Relaxed crystal structures

CdIn2SnBi4 (I-42m), relaxed in r2SCAN+rVV10:
{"group": "I-42m", "cell": {"a": 6.722, "c": 13.346}, "sites": [["Cd", "2a", 0, 0, 0], ["In", "4d", 0, 0.5, 0.25], ["Sn", "2b", 0, 0, 0.5], ["Bi", "8i", 0.2521, 0.2521, 0.3756]]}

NaCdInBi2 (P2/m), relaxed in r2SCAN+rVV10:
{"group": "P2/m", "cell": {"a": 8.211, "b": 4.759, "c": 7.9, "beta": 90.54}, "sites": [["Na", "1a", 0, 0, 0], ["Na", "1e", 0.5, 0.5, 0], ["Cd", "2m", 0.3322, 0, 0.622], ["In", "2n", 0.827, 0.5, 0.6278], ["Bi", "2m", 0.3387, 0, 0.2275], ["Bi", "2n", 0.8353, 0.5, 0.2414]]}

RbCdInBi2 (P2/m), relaxed in r2SCAN+rVV10:
{"group": "P2/m", "cell": {"a": 8.344, "b": 4.816, "c": 8.989, "beta": 90.67}, "sites": [["Rb", "1a", 0, 0, 0], ["Rb", "1e", 0.5, 0.5, 0], ["Cd", "2m", 0.3306, 0, 0.6136], ["In", "2n", 0.8267, 0.5, 0.6175], ["Bi", "2m", 0.34, 0, 0.267], ["Bi", "2n", 0.8364, 0.5, 0.279]]}

RbCdInBi2 (P21/m), relaxed in r2SCAN+rVV10:
{"group": "P2_1/m", "cell": {"a": 8.307, "b": 4.817, "c": 8.997, "beta": 89.11}, "sites": [["Rb", "2e", 0.7394, 0.25, -0.0047], ["Cd", "2e", 0.0648, 0.25, 0.6022], ["In", "2e", 0.3978, 0.25, 0.3736], ["Bi", "2e", 0.0686, 0.25, 0.2596], ["Bi", "2e", 0.4104, 0.25, 0.7129]]}

RbCdInBi2 (Cmme), relaxed in r2SCAN:
{"group": "Cmme", "cell": {"a": 6.76, "b": 15.857, "c": 6.676}, "sites": [["Rb", "4g", 0, 0.25, 0.7487], ["Cd", "4a", 0.25, 0, 0], ["In", "4b", 0.25, 0, 0.5], ["Bi", "8m", 0, 0.1185, 0.253]]}

NaCdInBi2 (P2/m), relaxed in r2SCAN+rVV10:
{"group": "P2/m", "cell": {"a": 8.704, "b": 4.732, "c": 7.835, "beta": 92.75}, "sites": [["Na", "1c", 0, 0, 0.5], ["Na", "1e", 0.5, 0.5, 0], ["Cd", "2m", 0.3345, 0, 0.6743], ["In", "2n", 0.1652, 0.5, 0.1488], ["Bi", "2m", 0.3285, 0, 0.2917], ["Bi", "2n", 0.8363, 0.5, 0.2306]]}

Li5Cd2In2Bi5 (C2/m), relaxed in r2SCAN+rVV10:
{"group": "C2/m", "cell": {"a": 25.352, "b": 4.761, "c": 6.716, "beta": 105.68}, "sites": [["Li", "2c", 0, 0, 0.5], ["Li", "4i", 0.5117, 0, 0.2231], ["Li", "4i", 0.6985, 0, 0.9473], ["Cd", "4i", 0.6776, 0, 0.4167], ["In", "4i", 0.1066, 0, 0.8904], ["Bi", "2a", 0, 0, 0], ["Bi", "4i", 0.5913, 0, 0.6165], ["Bi", "4i", 0.2075, 0, 0.2268]]}

NaCdInSb2 (P2/m), relaxed in r2SCAN+rVV10:
{"group": "P2/m", "cell": {"a": 8.054, "b": 4.652, "c": 7.85, "beta": 90.45}, "sites": [["Na", "1a", 0, 0, 0], ["Na", "1e", 0.5, 0.5, 0], ["Cd", "2m", 0.3344, 0, 0.6326], ["In", "2n", 0.8279, 0.5, 0.6295], ["Sb", "2m", 0.3353, 0, 0.2369], ["Sb", "2n", 0.8361, 0.5, 0.2503]]}

SrCdInSb2 (R-3m), relaxed in r2SCAN+rVV10:
{"group": "R-3m", "cell": {"a": 4.636, "c": 51.461}, "sites": [["Sr", "6c", 0, 0, 0.0771], ["Cd", "6c", 0, 0, 0.3138], ["In", "6c", 0, 0, 0.473], ["Sb", "6c", 0, 0, 0.3717], ["Sb", "6c", 0, 0, 0.2162]]}

SrCdInBi2 (R-3m), relaxed in r2SCAN:
{"group": "R-3m", "cell": {"a": 4.783, "c": 52.356}, "sites": [["Sr", "6c", 0, 0, 0.0771], ["Cd", "6c", 0, 0, 0.3141], ["In", "6c", 0, 0, 0.4732], ["Bi", "6c", 0, 0, 0.3723], ["Bi", "6c", 0, 0, 0.2162]]}

BaCdInBi2 (R-3m), relaxed in r2SCAN:
{"group": "R-3m", "cell": {"a": 4.858, "c": 53.619}, "sites": [["Ba", "6c", 0, 0, 0.0778], ["Cd", "6c", 0, 0, 0.3137], ["In", "6c", 0, 0, 0.4738], ["Bi", "6c", 0, 0, 0.3706], ["Bi", "6c", 0, 0, 0.214]]}

BaCdInBi2 (R-3m), relaxed in r2SCAN+rVV10:
{"group": "R-3m", "cell": {"a": 4.826, "c": 53.128}, "sites": [["Ba", "6c", 0, 0, 0.0779], ["Cd", "6c", 0, 0, 0.3138], ["In", "6c", 0, 0, 0.4738], ["Bi", "6c", 0, 0, 0.3709], ["Bi", "6c", 0, 0, 0.2141]]}

BaCdInBi2 (P63/mmc), relaxed in r2SCAN+rVV10:
{"group": "P6_3/mmc", "cell": {"a": 4.819, "c": 35.55}, "sites": [["Ba", "4e", 0, 0, 0.1164], ["Cd", "4f", "1/3", "2/3", 0.5291], ["In", "4f", "1/3", "2/3", 0.2106], ["Bi", "4f", "1/3", "2/3", 0.0561], ["Bi", "4f", "1/3", "2/3", 0.6784]]}

BaCdInBi2 (I-4m2), relaxed in r2SCAN+rVV10:
{"group": "I-4m2", "cell": {"a": 4.705, "c": 15.071}, "sites": [["Ba", "2a", 0, 0, 0], ["Cd", "2c", 0, 0.5, 0.25], ["In", "2d", 0, 0.5, 0.75], ["Bi", "4e", 0, 0, 0.386]]}
